Relaxed structures: amorphous Co37B24Ni20Fe19

A learned potential made each cell by melting and quenching, and DFT then relaxed it at 0 K.

A cell of the glass, with its volume free (B24Co36Fe19Ni20), relaxed in r2SCAN:
99
Lattice="9.871 0 0 0 9.871 0 0 0 9.871" pbc="T T T"
Ni 4.42 0.012 0.117
Fe 0.664 3.086 0.064
Ni 7.974 0.289 0.394
Co 6.971 3.051 0.351
B 1.763 6.544 0.446
Co 7.602 7.036 0.394
Fe 3.647 5.325 0.563
B 9.156 8.541 0.805
B 4.033 1.829 0.913
Co 1.309 8.449 0.903
B 5.765 1.529 1.019
Ni 8.658 4.722 0.997
Co 6.105 5.148 0.96
Co 2.756 3.23 1.093
B 6.178 9.666 1.181
Co 2.235 0.91 1.284
Fe 5.332 7.659 1.327
Co 8.809 2.28 1.44
B 3.332 8.838 1.525
Ni 1.223 4.959 1.607
Co 9.651 6.814 1.918
Co 4.985 3.23 2.126
Co 7.649 8.585 2.225
Fe 9.716 0.237 2.375
Ni 4.523 0.603 2.508
Ni 0.958 2.576 2.479
Fe 2.509 6.835 2.488
B 3.208 4.5 2.581
Co 7.008 1.145 2.67
Fe 7.459 6.196 2.673
Fe 4.87 5.823 2.821
Co 7.116 3.78 2.893
B 0.811 8.09 2.95
B 5.924 9.143 2.948
Co 2.238 9.422 3.138
Ni 3.092 2.33 3.369
Ni 9.334 4.856 3.404
Co 4.179 8.279 3.544
Fe 9.083 2.55 3.935
Co 1.77 4.287 3.998
Co 8.888 7.929 3.971
B 6.349 5.374 4.263
Fe 6.157 7.45 4.315
B 0.601 9.128 4.334
Co 5.311 2.218 4.445
B 7.248 1.85 4.533
Fe 4.315 4.334 4.547
Co 8.591 0.288 4.622
Fe 0.791 6.548 4.602
Ni 1.313 1.105 4.651
Co 3.262 6.443 4.82
Co 6.209 9.774 4.87
Fe 3.803 0.507 5.104
Ni 7.081 3.856 5.312
Ni 8.008 6.189 5.259
B 1.084 2.879 5.458
B 4.318 8.112 5.546
B 7.668 8.273 5.599
Ni 2.269 8.614 5.575
Co 3.036 2.698 5.755
Ni 9.599 4.241 5.78
Fe 2.059 4.909 6.198
Co 5.618 5.691 6.203
Fe 9.764 8.561 6.239
Co 9.458 1.741 6.283
B 5.26 3.375 6.264
Ni 6.799 1.858 6.481
B 1.742 6.958 6.533
Ni 5.888 8.073 6.716
B 8.019 4.987 6.781
B 5.711 0.189 6.954
B 8.273 3.215 6.977
Co 1.752 0.722 7.086
Co 9.847 6.329 7.072
Ni 7.712 9.631 7.072
Fe 3.678 6.865 7.218
Co 4.48 1.775 7.286
Co 3.939 4.34 7.528
Co 1.232 3.174 7.612
Fe 3.828 9.312 7.631
B 9.599 0.249 7.677
Co 7.53 6.655 7.794
Co 6.556 4.001 7.858
Co 1.5 8.283 8.1
Co 9.115 4.429 8.406
Ni 8.594 1.938 8.524
Ni 1.936 5.596 8.547
Co 8.995 8.457 8.686
Fe 6.246 1.225 8.803
Fe 5.429 6.194 8.823
Co 2.823 1.736 8.956
B 2.656 3.797 9.048
Ni 6.324 8.65 9.012
B 7.44 5.185 9.315
B 2.492 9.54 9.383
Fe 0.505 0.592 9.539
Co 4.756 3.262 9.482
Co 9.8 6.465 9.509
Ni 3.37 7.625 9.673

A cell of the glass, with its volume free (B24Co38Fe19Ni20), relaxed in r2SCAN:
101
Lattice="9.9217 0 0 0 9.9217 0 0 0 9.9217" pbc="T T T"
B 9.709 8.821 -0.001
Fe 8.141 7.266 0.052
Co 7.996 9.692 0.254
Co 4.997 4.408 0.38
Fe 9.297 5.095 0.438
Ni 6.718 1.757 0.494
B 6.92 3.778 0.574
B 8.783 1.48 0.796
Co 2.764 3.676 0.769
Fe 3.224 6.133 0.769
B 3.34 0.223 0.884
Ni 0.739 7.182 0.942
Co 4.399 1.986 0.988
Co 0.587 2.538 1.017
B 1.362 5.187 1.167
Ni 5.298 9.583 1.174
Fe 1.197 0.035 1.325
Co 3.01 8.277 1.634
B 2.484 1.788 1.688
Ni 6.999 5.505 1.718
Co 8.317 3.155 1.916
Co 7.045 8.13 2.031
B 8.667 6.799 2.082
Co 9.3 8.758 2.15
Co 5.024 7.114 2.176
Co 5.943 3.221 2.325
B 9.483 1.341 2.419
Ni 7.606 0.68 2.47
B 5.324 1.322 2.732
Ni 1.638 4.002 2.811
Co 4.143 4.942 2.796
Ni 9.399 5.12 2.805
Ni 1.888 6.376 2.893
B 1.335 8.322 2.894
Fe 3.174 0.097 3.149
Co 3.606 2.549 3.252
Co 1.256 1.796 3.361
Ni 5.549 9.4 3.547
B 5.751 5.635 3.783
Co 7.433 4.173 3.932
Ni 7.655 6.462 3.859
Fe 3.758 7.319 4.079
Fe 0.179 9.866 4.102
B 0.764 5.261 4.175
Ni 9.878 7.293 4.197
Fe 9.005 2.536 4.266
B 2.949 4.371 4.325
Co 7.862 8.915 4.263
B 4.596 1.213 4.516
Co 6.706 1.452 4.457
Fe 5.399 3.444 4.586
Co 5.888 7.441 4.87
Ni 1.935 8.492 4.916
Co 2.54 0.968 5.231
Co 1.234 3.59 5.238
Co 4.385 5.419 5.44
Ni 1.985 6.073 5.374
B 0.606 1.664 5.481
Co 9.124 5.042 5.502
Co 4.228 9.239 5.538
Ni 3.476 3.006 5.756
B 9.258 8.731 5.797
Ni 8.666 0.829 5.969
Co 7.192 2.85 6.229
Fe 6.683 5.227 6.226
Ni 7.954 7.254 6.209
Fe 6.659 9.418 6.25
Co 5.169 1.436 6.572
B 5.121 3.633 6.674
Co 0.854 9.849 6.679
Co 0.523 7.339 6.794
B 0.812 5.067 6.869
Fe 9.501 3.009 6.993
Ni 2.705 4.733 7.134
Co 5.362 7.374 7.142
Ni 2.935 7.723 7.056
Co 1.725 2.229 7.22
B 4.826 9.348 7.438
Co 3.041 0.297 7.486
B 7.855 4.105 7.597
Fe 9.072 5.691 7.937
Co 8.786 8.852 7.926
Ni 4.963 5.145 7.972
Co 7.451 1.074 8.056
B 7.189 7.012 8.075
Co 3.78 2.91 8.313
Fe 6.138 3.015 8.465
B 3.692 6.548 8.534
Co 1.658 6.217 8.724
Co 9.88 1.027 8.824
Ni 1.432 8.842 8.806
Fe 6.38 8.876 8.824
Fe 1.117 3.818 8.918
B 0.024 7.361 8.905
Co 4.939 0.824 8.967
B 3.239 4.809 9.06
Co 7.081 5.208 9.112
Fe 8.573 3.066 9.254
Fe 3.801 8.566 9.259
Fe 2.304 1.415 9.453
Co 5.53 6.86 9.762

A cell of the glass, with its volume free (B24Co36Fe19Ni20), relaxed in r2SCAN:
99
Lattice="9.8828 0 0 0 9.8828 0 0 0 9.8828" pbc="T T T"
B 3.187 6.597 0.026
Ni 4.452 3.407 0.138
B 2.867 4.78 0.116
Fe 6.448 9.708 0.144
B 9.814 2.898 0.23
Co 0.846 8.186 0.311
Co 2.02 2.522 0.356
Co 2.091 0.158 0.916
Co 4.332 9.455 0.885
B 6.489 6.378 1.072
Co 0.033 1.275 1.312
Ni 6.443 4.44 1.275
Co 7.957 7.829 1.292
Co 5.961 1.996 1.446
Co 1.471 5.85 1.364
Co 4.263 5.692 1.46
B 2.936 3.946 1.673
B 9.469 9.214 1.694
Fe 8.219 2.916 1.763
Fe 2.879 7.718 1.815
Co 7.703 0.391 1.934
Ni 8.607 5.492 1.891
Co 3.643 1.612 1.991
Co 0.672 3.624 2.218
Co 5.688 7.877 2.229
B 5.573 0.235 2.361
B 1.625 1.679 2.414
Ni 0.139 7.437 2.461
Ni 4.54 3.722 2.928
B 6.475 3.409 3.032
Fe 1.242 9.471 3.021
B 2.541 3.044 3.209
Co 6.103 5.618 3.265
B 4.221 6.612 3.26
Co 3.842 9.292 3.311
Co 2.611 5.123 3.363
Fe 9.661 1.736 3.733
Co 7.863 7.074 3.692
Co 8.742 9.362 3.726
Co 7.309 1.759 3.9
Co 0.34 5.622 3.938
Fe 4.844 1.575 4.044
Fe 8.31 4.16 3.982
Co 6.34 9.471 4.111
Ni 2.357 1.312 4.356
Ni 2.696 7.332 4.473
Co 5.41 7.509 4.708
Ni 1.035 3.477 4.774
Fe 0.267 7.924 4.844
B 2.06 9.218 4.873
Ni 5.959 3.515 5.076
Co 4.436 5.431 5.061
Fe 3.343 3.414 5.202
B 2.215 5.395 5.331
B 8.823 6.16 5.326
B 7.692 0.23 5.466
Ni 6.903 5.599 5.565
Co 4.128 9.355 5.774
Fe 7.914 7.993 5.912
Fe 0.04 0.217 6.025
B 3.776 1.548 6.007
Co 8.459 2.111 5.954
B 2.25 0.466 6.184
Fe 5.9 1.318 6.223
Co 9.186 4.319 6.196
B 6.129 9.018 6.157
Ni 0.709 6.293 6.378
Co 3.356 6.644 6.716
Fe 1.938 8.412 6.823
B 5.444 5.083 6.923
Co 1.922 4.418 7.116
Ni 5.745 7.092 7.141
Co 4.559 3.264 7.235
Ni 2.343 2.132 7.299
Fe 7.075 3.56 7.36
Co 8.2 6.084 7.461
B 3.173 0.123 7.59
Co 7.537 9.855 7.558
Ni 9.621 8.183 7.745
B 9.194 0.931 7.903
B 0.029 5.106 7.942
Ni 0.045 2.763 7.969
Fe 5.104 9.29 8.066
Fe 1.202 0.36 8.49
Ni 4.066 5.363 8.492
Co 5.864 1.732 8.626
B 2.972 3.534 8.635
Fe 1.636 6.558 8.572
Fe 7.353 7.761 8.834
Co 6.411 5.427 8.934
Co 3.003 8.48 9.064
Co 3.694 1.197 9.202
Fe 8.078 1.815 9.442
Co 8.391 4.216 9.385
Ni 0.956 4.424 9.475
B 6.521 3.332 9.582
Ni 9.281 6.408 9.609
Ni 8.91 9.524 9.6
Ni 5.115 7.378 9.712

A cell of the glass, with its volume free (B24Co38Fe19Ni20), relaxed in r2SCAN:
101
Lattice="9.9474 0 0 0 9.9474 0 0 0 9.9474" pbc="T T T"
Co 9.246 2.407 0.09
Co 2.478 9.584 0.134
Fe 1.55 1.909 0.285
Fe 8.041 6.366 0.343
Co 5.766 2.277 0.409
B 5.567 6.391 0.462
Fe 0.015 9.945 0.514
Fe 0.266 7.219 0.745
Co 6.517 8.331 0.722
Co 2.838 6.031 0.944
Fe 1.228 4.152 0.971
B 6.052 0.345 1.161
Ni 4.589 4.423 1.259
B 8.48 8.443 1.25
Co 3.703 2.02 1.498
Co 7.975 0.85 1.706
Fe 7.577 3.303 1.725
Fe 4.18 9.479 1.818
Co 9.206 4.998 1.941
Co 6.561 5.569 2.05
B 1.245 5.865 2.125
Co 2.056 8.053 2.056
Ni 1.837 0.511 2.301
Fe 4.639 7.153 2.27
B 1.857 2.593 2.37
Co 9.84 2.043 2.478
Co 9.721 9.061 2.689
Ni 8.28 7.078 2.765
Ni 5.734 1.231 2.899
Fe 7.046 9.057 2.883
B 4.688 5.283 3.103
Co 5.766 3.554 3.236
Co 3.349 3.576 3.302
Co 1.017 4.223 3.455
B 9.157 3.548 3.615
Fe 2.774 6.037 3.574
B 3.296 8.24 3.609
Co 0.464 6.794 3.671
Co 7.762 4.857 4
Fe 3.602 0.787 4.095
Co 7.665 2.33 4.131
Co 6.29 6.773 4.081
Ni 5.101 8.914 4.086
Ni 1.521 9.126 4.246
Co 1.547 1.817 4.331
Fe 9.04 0.448 4.522
B 6.57 0.577 4.644
B 4.308 6.987 4.563
B 9.503 8.326 4.689
B 9.631 4.803 4.916
B 3.76 2.934 5.048
B 1.288 5.607 5.049
Co 4.867 4.879 5.063
B 6.647 3.813 5.289
Co 7.24 8.747 5.253
Ni 5.514 2.216 5.37
Ni 8.622 6.643 5.423
Co 2.053 3.711 5.602
B 6.768 5.649 5.716
Co 9.824 2.557 5.769
Fe 3.234 8.501 5.762
Co 3.004 5.875 6.09
Ni 1.015 7.456 6.115
Co 5.143 9.896 6.226
Ni 5.373 7.097 6.346
Co 1.211 0.238 6.387
Co 3.23 1.454 6.382
Ni 8.234 4.342 6.441
Fe 7.671 1.324 6.53
Ni 9.079 8.884 6.69
Co 0.54 4.974 6.853
B 7.505 7.455 6.903
Co 3.892 3.579 7.105
Co 6.019 4.503 7.261
B 9.357 3.143 7.704
B 2.386 4.737 7.651
Co 6.717 9.201 7.69
Ni 5.585 1.794 7.787
Fe 1.432 2.788 7.83
Ni 2.922 7.344 7.846
Co 3.288 9.607 7.833
Co 9.125 6.638 7.931
B 4.838 8.283 7.914
Fe 9.569 0.986 8.058
B 7.687 5.192 8.274
B 1.674 0.719 8.416
Co 0.93 8.615 8.383
Co 7.543 2.996 8.464
Ni 6.442 6.901 8.543
Fe 4.304 5.594 8.603
Co 3.536 1.756 8.934
B 5.008 3.471 8.855
Ni 1.415 5.883 8.944
Fe 8.536 8.554 9.083
Ni 9.373 4.585 9.232
Ni 5.076 0.002 9.394
Fe 7.424 0.779 9.357
Co 2.984 3.914 9.467
Ni 6.413 4.665 9.718
B 2.203 7.584 9.778
Ni 4.243 7.782 9.792
